Relaxed structures: amorphous Pb19Al15La15Te51 oxide

A learned potential made each cell by melting and quenching, and DFT then relaxed it at 0 K.

A cell of the glass, with its volume free (Al6La6O63Pb7Te19), relaxed in r2SCAN+rVV10:
101
Lattice="11.8626 0 0 0 11.8626 0 0 0 11.8626" pbc="T T T"
La 4.662 4.338 0.209
Pb 0.532 6.114 0.221
O 6.055 6.485 0.371
Te 9.707 8.243 0.374
O 4.991 0.328 0.615
O 9.278 2.822 0.603
O 1.757 11.523 0.921
Al 5.989 10.751 0.972
Al 8.264 4.237 1.13
O 0.631 2.954 1.207
O 11.402 8.164 1.169
O 7.619 11.245 1.36
O 10.91 11.707 1.63
O 3.909 2.563 1.682
O 8.551 6.084 1.675
O 6.594 4.3 1.816
Te 4.141 7.805 1.807
O 1.959 7.138 1.878
Al 6.511 6.195 2.179
Te 4.34 0.793 2.335
Te 0.632 11.025 2.307
La 10.66 2.172 2.447
O 4.527 5.984 2.356
O 6.02 7.991 2.524
O 5.148 10.466 2.479
O 11.576 5.821 2.722
Pb 1.984 3.979 2.905
O 9.092 3.997 2.866
Al 7.49 11.766 3.021
O 6.101 1.086 3.107
O 0.973 0.765 3.325
Te 0.725 7.282 3.333
Te 9.187 5.855 3.536
O 9.231 8.161 3.464
O 3.746 8.414 3.559
O 8.842 0.791 3.7
Al 5.488 9.339 3.838
O 7.258 5.919 3.859
O 7.275 10.232 4.005
Pb 6.991 3.353 4.08
O 0.147 3.078 4.195
O 1.765 6.268 4.517
O 2.667 2.552 4.63
O 4.81 4.176 4.692
Te 8.534 9.056 4.955
La 4.002 6.433 5.114
O 9.855 10.386 5.059
Al 9.632 0.276 5.181
Te 1.053 1.719 5.169
O 4.816 10.445 5.181
O 5.869 8.168 5.298
O 11.271 0.793 5.508
O 2.107 0.302 5.836
O 8.638 4.499 5.753
Te 4.346 3.138 6.222
Pb 6.679 0.511 6.482
O 8.873 1.031 6.567
O 3.512 8.198 6.579
O 9.351 6.978 6.705
Te 5.001 9.336 6.691
Te 7.834 5.837 6.753
O 0.82 2.512 6.864
O 3.326 4.568 6.905
Te 1.891 10.476 6.892
O 6.033 3.616 7.031
O 7.588 10.388 7.187
O 3.617 10.866 7.549
La 10.74 1.385 7.984
O 0.74 11.338 8.179
O 8.31 5.259 8.513
O 1.92 9.114 8.518
O 6.054 1.004 8.62
Pb 1.766 3.8 8.566
O 1.166 5.976 8.647
La 10.723 6.384 8.625
O 11.13 8.723 8.566
Te 8.57 9.873 8.74
O 11.142 3.837 8.879
O 9.758 11.311 8.907
La 6.905 3.266 9.187
Te 4.229 1.151 9.298
O 6.12 7.976 9.415
Te 2.691 7.037 9.556
Te 0.471 9.62 9.647
O 9.047 2.383 9.67
O 5.721 5.286 9.892
O 7.412 10.574 10.044
Te 5.195 9.477 10.069
O 4.823 2.669 10.411
O 1.137 7.82 10.498
O 11.396 1.721 10.635
Te 7.074 6.359 10.613
Te 10.355 3.328 10.663
O 3.665 8.495 10.663
O 10.13 6.919 10.928
O 2.843 5.757 11.011
O 10.085 9.706 11.12
O 7.82 4.603 11.262
Pb 9.117 11.836 11.426
Pb 1.656 1.679 11.658
O 5.827 9.373 11.822

A cell of the glass, with its volume free (Al5La5O60Pb7Te19), relaxed in r2SCAN+rVV10:
96
Lattice="11.5772 0 0 0 11.5772 0 0 0 11.5772" pbc="T T T"
O 10.249 5.071 0.242
O 1.097 9.19 0.264
O 9.612 9.129 0.382
O 3.456 3.754 0.587
O 5.359 7.938 0.607
Al 9.02 1.211 0.677
Al 2.489 1.958 0.661
O 2.934 6.53 0.693
Te 7.995 9.841 0.925
O 10.535 0.481 1.085
O 1.597 0.42 1.188
O 4.243 1.289 1.192
La 5.988 3.244 1.42
Te 2.086 4.638 1.534
Te 4.125 7.53 1.93
Al 1.52 9.222 1.931
O 7.952 1.735 1.963
Te 10.096 4.42 2.028
O 3.279 9.247 1.98
O 8.213 4.494 2.185
O 1.889 2.796 2.259
O 5.783 5.385 2.367
O 1.067 7.604 2.548
O 8.552 10.575 2.609
Te 0.464 0.59 2.712
O 6.105 11.39 2.838
Te 4.248 0.259 2.85
O 0.459 10.267 2.877
O 10.457 5.957 2.972
Te 7.26 6.312 3.144
Al 7.699 0.488 3.189
O 2.765 5.08 3.255
O 5.956 7.651 3.712
O 4.625 1.878 3.763
O 1.969 0.669 3.95
Te 9.955 8.694 4.081
Te 1.109 6.707 4.194
O 8.099 1.122 4.785
La 2.515 2.841 4.76
O 7.142 5.344 4.783
O 2.645 7.629 4.808
O 4.288 10.305 4.865
O 0.264 3.831 4.972
O 8.602 7.746 4.993
Pb 4.494 6.005 5.13
O 11.459 7.978 5.089
Pb 6.483 9.362 5.141
O 9.85 10.208 5.126
Te 8.401 3.239 5.189
Te 2.619 10.022 5.635
O 9.47 4.832 6.098
O 9.953 2.39 6.344
O 4.16 3.096 6.31
Pb 5.463 1.241 6.382
O 5.572 7.621 6.401
O 2.822 0.217 6.541
O 7.242 3.082 6.589
Te 11.108 3.92 6.649
O 2.431 5.358 6.735
La 9.353 0.074 6.817
O 3.189 9.078 7.149
O 0.17 11.288 7.07
O 1.267 2.382 7.155
La 7.705 6.535 7.162
O 7.988 9.105 7.325
Te 1.496 0.673 7.931
Te 1.906 6.789 7.852
Al 4.793 8.309 7.857
Te 10.561 8.718 8.096
O 5.408 9.972 8.145
O 7.477 0.072 8.189
Pb 3.587 3.701 8.344
O 4.601 1.475 8.528
O 5.837 4.609 8.532
O 3.643 7.095 8.593
O 9.573 7.266 8.759
Te 7.167 9.889 8.858
O 8.486 4.951 8.978
O 6.212 7.621 8.963
O 9.804 10.21 8.979
O 1.364 5.773 9.312
O 11.295 1.28 9.432
Te 7.181 3.592 9.376
O 0.368 8.664 9.37
Te 11.065 2.986 10.241
Te 4.694 0.822 10.282
Pb 4.987 6.278 10.433
O 2.938 1.447 10.55
O 5.738 2.295 10.799
Pb 8.555 6.346 10.832
La 11.308 10.705 10.943
O 9.437 2.483 11.104
O 6.985 4.47 11.078
Pb 0.592 7.065 11.208
O 0.825 2.829 11.513
O 8.117 11.442 11.492

A cell of the glass, with its volume free (Al6La6O63Pb7Te19), relaxed in r2SCAN+rVV10:
101
Lattice="11.8369 0 0 0 11.8369 0 0 0 11.8369" pbc="T T T"
O 0.318 6.915 0.316
O 1.318 1.311 0.438
O 6.385 5.529 0.394
O 8.945 6.614 0.516
La 11.579 11.272 0.566
O 3.098 5.798 0.698
O 7.126 11.382 0.783
O 9.696 0.949 0.933
O 3.397 3.098 0.927
O 10.109 3.951 0.866
O 6.126 8.36 0.995
O 7.427 2.399 1.224
Te 2.874 1.102 1.524
Te 2.2 4.385 1.599
O 1.992 11.012 1.645
O 11.116 8.97 1.818
Te 7.888 0.721 1.987
La 8.138 4.653 1.995
O 1.982 8.203 1.977
Te 0.238 7.414 2.232
Pb 8.771 8.501 2.188
Pb 11.127 2.464 2.273
La 4.802 6.689 2.353
Al 2.589 9.736 2.691
O 4.3 9.302 2.816
O 1.977 1.956 2.985
O 5.999 0.81 3.051
O 3.348 4.73 3.141
O 11.111 11.672 3.072
O 6.372 5.392 3.4
Te 6.03 9.826 3.441
O 8.835 6.673 3.483
O 9.061 2.893 3.562
O 6.46 7.993 3.803
Te 5.405 2.319 4.045
O 8.98 10.004 4.194
O 0.213 7.806 4.259
O 2.044 10.003 4.293
Al 7.349 6.418 4.468
O 3.599 6.859 4.545
Te 10.189 11.327 4.645
Al 3.089 5.194 4.824
Te 11.386 5.5 4.983
Pb 1.986 0.706 5.064
O 4.264 1.306 5.131
O 5.574 10.27 5.135
Al 0.865 9.12 5.19
O 6.865 2.397 5.267
Te 8.877 3.115 5.419
O 8.363 4.906 5.374
O 1.406 5.173 5.414
O 10.842 3.704 5.511
O 11.41 10.26 5.649
O 4.031 4.078 5.802
Te 3.744 8.256 6.02
O 6.846 6.783 6.172
O 11.094 6.309 6.616
O 1.807 8.469 6.579
Pb 9.337 8.347 6.679
O 1.992 2.314 6.759
O 3.688 6.722 7.128
O 3.099 11.216 7.078
Te 3.72 2.801 7.203
Pb 5.701 10.977 7.303
Te 7.323 5.661 7.628
O 4.902 8.801 7.695
La 1.438 5.831 7.946
O 8.106 10.089 7.962
Te 1.766 10.643 8.242
O 8.517 6.918 8.314
O 10.775 9.233 8.292
O 3.102 4.063 8.476
Al 4.526 7.347 8.715
O 5.856 6.087 8.789
Te 9.247 11.315 8.807
O 0.144 4.069 9.215
O 2.887 9.65 9.424
O 7.915 0.597 9.512
O 5.443 2.534 9.5
O 0.278 7.172 9.515
O 2.059 0.12 9.596
O 3.101 6.547 9.559
O 5.153 11.442 9.645
Te 10.821 8.561 10.033
Te 1.018 2.641 10.205
O 8.372 4.977 10.317
Pb 4.367 4.582 10.436
O 4.965 7.949 10.424
Al 3.503 11.2 10.403
O 11.272 1.676 10.51
O 9.722 10.462 10.458
Te 5.771 1.145 10.662
O 0.397 9.57 10.781
Pb 9.038 2.359 11.001
La 10.874 5.333 11.01
Te 7.533 6.477 11.059
La 2.292 7.905 11.167
O 3.909 0.933 11.275
Te 5.815 9.391 11.313
O 1.032 3.986 11.611
O 4.065 10.049 11.737

A cell of the glass, with its volume free (Al6La6O63Pb7Te19), relaxed in r2SCAN+rVV10:
101
Lattice="11.8215 0 0 0 11.8215 0 0 0 11.8215" pbc="T T T"
Pb 3.742 4.858 0.064
Te 11.294 5.939 0.166
O 1.634 8.963 0.178
O 6.567 6.74 0.313
Al 9.364 3.505 0.376
O 11.18 4.013 0.375
O 9.171 5.403 0.38
O 6.896 9.455 0.377
O 8.93 10.773 0.436
O 9.684 1.704 0.589
Al 8.635 9.02 0.747
Te 10.846 0.256 0.789
O 2.902 2.596 0.846
O 0.588 1.371 1.13
Pb 5.218 2.341 1.799
O 0.316 6.225 1.803
O 8.384 3.502 1.92
O 8.966 8.072 2.125
Pb 1.003 3.53 2.161
La 7.722 5.825 2.267
O 3.782 6.947 2.296
La 1.698 8.312 2.419
O 10.603 11.726 2.583
O 5.421 4.654 2.663
O 4.367 0.284 2.928
Te 5.71 9.114 3.056
O 7.078 10.339 3.316
O 6.968 1.673 3.448
Te 8.753 2.239 3.4
O 11.495 8.734 3.351
O 6.515 7.484 3.545
Al 10.042 7.796 3.482
O 9.818 6.062 3.639
O 1.897 10.553 3.581
Te 2.656 0.443 3.719
Te 4.385 5.854 3.724
O 2.776 4.847 3.864
O 10.906 3.353 4.198
O 8.375 3.774 4.618
O 4.963 9.505 4.747
La 11.086 10.76 4.662
O 2.461 7.604 4.783
Al 9.821 4.917 4.953
O 9.487 8.558 5.049
La 6.101 11.809 4.953
O 9.23 0.868 5.185
O 0.46 0.963 5.305
Te 1.462 6.09 5.329
O 3.45 0.132 5.396
Te 0.238 2.863 5.703
O 5.795 4.656 6.07
O 8.69 5.984 6.08
O 0.115 7.312 6.174
Te 8.22 7.806 6.247
O 11.003 4.686 6.265
O 6.67 1.95 6.409
La 3.181 9.599 6.362
O 7.778 10.881 6.45
O 0.752 10.02 6.482
Te 7.249 3.712 6.628
O 2.483 5.673 6.827
Te 8.832 0.494 6.997
O 11.045 2.298 7.237
O 10.346 11.215 7.251
O 5.284 11.192 7.374
Te 3.947 1.124 7.637
O 2.247 2.179 7.56
Te 0.184 8.501 7.633
O 9.043 8.076 7.894
O 4.693 8.657 7.962
La 0.597 0.384 8.087
Pb 4.664 5.923 8.107
O 1.962 8.356 8.141
O 2.824 11.462 8.076
Pb 10.513 4.434 8.389
Te 6.127 9.79 8.424
O 6.469 3.996 8.684
O 0.921 4.158 8.826
O 11.69 6.587 8.93
Al 2.358 2.916 9.208
Te 1.661 5.867 9.279
O 4.08 1.882 9.374
O 3.263 4.389 9.624
Pb 9.855 9.701 9.6
O 6.49 8.084 9.846
O 8.072 11.243 9.772
O 0.644 10.57 9.892
Te 6.685 2.732 10.087
O 5.552 10.597 10.14
O 1.41 1.792 10.177
Pb 8.184 6.408 10.259
O 4.34 6.62 10.431
Te 2.298 10.072 10.647
O 8.403 3.319 10.65
O 9.229 8.188 11.146
O 1.329 5.588 11.191
Te 5.336 7.941 11.336
O 5.785 3.596 11.446
Te 7.113 11.21 11.384
Al 1.966 1.385 11.78
O 2.585 11.551 11.784

A cell of the glass, with its volume free (Al5La5O63Pb8Te20), relaxed in r2SCAN+rVV10:
101
Lattice="11.9537 0 0 0 11.9537 0 0 0 11.9537" pbc="T T T"
O 2.293 5.489 0.033
O 9.94 2.67 0.118
O 2.414 1.834 0.186
Te 6.283 7.599 0.346
O 8.158 7.875 0.516
O 11.616 0.178 0.75
Te 2.157 7.232 0.724
O 0.372 3.66 1.141
O 4.977 1.267 1.178
O 6.981 3.192 1.418
Te 11.452 10.354 1.441
O 7.003 10.493 1.353
Al 1.797 2.682 1.538
Te 6.837 1.297 1.556
O 9.985 5.048 1.679
Te 10.6 3.293 1.761
O 9.613 10.629 1.819
Te 4.45 4.844 1.878
O 10.898 7.866 2.028
O 6.088 6.827 2.075
O 3.098 3.58 2.345
O 3.42 6.281 2.505
O 2.317 11.469 2.501
Te 4.01 10.594 2.554
Te 7.837 9.662 2.795
O 1.139 1.869 2.966
O 3.311 9.023 3.268
Pb 7.688 4.598 3.489
O 11.737 11.361 3.452
O 5.271 4.516 3.559
Te 10.291 7.226 3.657
O 6.059 9.49 3.653
Te 1.288 0.364 4.033
Pb 4.826 7.549 4.019
O 7.874 11.106 4.065
O 4.587 11.519 4.093
O 7.948 2.431 4.256
Pb 4.285 2.386 4.379
Pb 1.718 5.152 4.514
O 11.883 6.9 4.579
O 10.115 8.841 4.626
O 11.683 4.061 4.8
Al 6.175 11.037 4.911
O 11.637 1.248 5.237
La 10.108 11.147 5.255
O 6.158 0.853 5.571
O 2.49 3.117 5.647
O 7.665 4.938 5.847
Te 7.539 2.09 6.046
Te 11.81 2.879 6.228
O 5.416 3.417 6.245
O 6.178 10.18 6.429
O 0.206 10.559 6.404
O 8.645 0.585 6.504
O 1.828 6.384 6.517
O 9.998 3.023 6.681
Te 5.883 5.213 6.723
La 11.737 7.967 6.771
O 2.108 8.901 6.867
Te 3.21 7.383 7.31
O 9.76 9.868 7.296
O 9.412 7.245 7.394
Pb 3.338 2.951 7.708
La 9.135 4.923 7.849
O 4.15 5.123 7.809
Te 1.505 10.734 7.772
Te 8.411 8.761 7.975
O 11.585 5.578 8.063
Pb 5.865 11.575 8.052
O 6.755 4.973 8.38
Te 9.709 0.602 8.539
O 0.693 0.299 8.81
O 0.47 9.46 8.84
O 3.81 10.174 8.932
O 2.76 7.214 9.085
O 8.215 11.566 9.052
O 2.046 4.297 9.185
O 9.022 2.249 9.256
O 11.567 3.249 9.683
Te 0.4 4.987 9.682
O 8.932 8.719 9.757
O 9.4 4.856 10.217
La 3.981 5.495 10.242
O 6.134 10.256 10.313
O 10.463 0.14 10.354
Al 9.966 3.225 10.428
O 4.255 0.412 10.499
Al 0.419 9.378 10.601
Te 4.298 10.481 10.692
Te 0.417 0.583 10.824
O 4.68 3.258 10.952
Pb 6.954 3.585 10.978
O 1.313 10.854 11.04
O 1.051 7.888 11.228
O 6.203 5.979 11.347
La 8.457 10.605 11.287
Al 4.069 1.747 11.638
O 10.893 9.63 11.596
O 7.452 0.944 11.796
Pb 10.057 6.807 11.843
O 3.815 7.666 11.904

A cell of the glass, with its volume free (Al6La6O63Pb7Te19), relaxed in r2SCAN+rVV10:
101
Lattice="11.8777 0 0 0 11.8777 0 0 0 11.8777" pbc="T T T"
Pb 0.962 0.537 0.201
O 7.581 2.043 0.25
O 5.16 3.919 0.432
Pb 4.753 6.315 0.565
O 2.39 2.912 0.752
Te 1.697 8.464 0.898
Pb 1.063 4.737 1.26
O 8.164 4.46 1.528
O 9.994 11.15 1.626
O 2.71 0.428 1.758
O 3.092 5.538 1.814
Pb 4.42 10.902 1.922
O 2.945 8.896 2.189
O 0.552 1.696 2.31
La 6.416 2.731 2.324
Te 9.146 9.631 2.263
Pb 10.009 1.737 2.418
Al 2.438 2.106 2.463
Te 9.305 5.419 2.67
O 5.485 5.11 2.766
O 4.121 2.713 2.856
Al 3.707 4.437 3.136
O 10.634 8.892 3.146
O 5.961 0.448 3.241
O 1.96 3.831 3.397
Te 0.685 0.069 3.732
O 9.763 3.918 3.661
O 7.985 6.315 3.703
O 8.165 10.419 3.681
O 8.193 1.619 3.836
O 3.837 10.917 4.238
Al 7.502 0.074 4.293
O 1.946 1.43 4.311
O 10.928 0.803 4.374
Te 2.269 7.004 4.384
Te 6.125 5.565 4.498
O 6.849 3.878 4.725
O 11.153 6.443 4.698
Al 11.203 8.221 4.686
O 4.118 5.102 4.824
O 1.09 8.46 4.779
Te 4.579 0.639 4.932
Al 1.453 3.106 4.937
O 3.681 8.019 5.024
Pb 5.937 9.02 5.005
O 11.75 3.733 5.483
O 0.907 11.177 5.495
O 6.163 11.507 5.535
La 8.983 2.86 5.789
O 1.961 5.969 5.95
O 8.542 0.108 5.987
O 10.295 8.983 5.952
O 2.666 3.265 6.126
La 2.668 9.87 6.346
Te 11.402 5.37 6.401
O 9.492 5.265 6.467
O 3.756 0.169 6.637
Al 3.381 4.861 6.619
O 7.459 9.505 6.707
La 10.895 11.209 6.842
O 6.628 6.935 6.923
O 4.855 3.854 7.178
La 8.943 7.662 7.223
O 4.862 9.085 7.152
Te 7.482 11.25 7.406
O 10.22 1.598 7.539
O 7.314 2.697 7.489
O 0.718 9.144 7.51
O 3.98 6.408 7.598
O 0.971 1.513 7.735
La 3.255 1.988 8.006
Te 5.336 7.554 8.127
O 11.25 4.101 8.156
O 2.407 4.412 8.337
Te 6.337 3.983 8.391
O 9.01 10.689 8.405
Te 11.474 2.334 8.726
O 2.679 10.038 8.997
O 10.811 7.778 9.078
Te 0.67 9.158 9.357
O 11.61 10.76 9.393
O 4.999 11.749 9.393
O 5.335 2.807 9.522
O 8.205 7.431 9.542
Te 2.209 5.774 9.621
O 7.971 3.989 10.049
O 2.574 0.597 10.309
O 9.489 1.518 10.352
Te 3.61 10.924 10.399
Te 9.738 7.076 10.527
Te 6.494 0.847 10.635
O 3.764 5.197 10.581
O 0.997 4.985 10.787
Pb 9.474 10.969 10.764
Te 3.91 3.043 11.278
Te 8.98 3.071 11.29
O 2.798 7.646 11.508
O 6.982 11.15 11.469
O 9.897 8.548 11.636
O 5.017 1.287 11.829
O 1.55 10.107 11.83
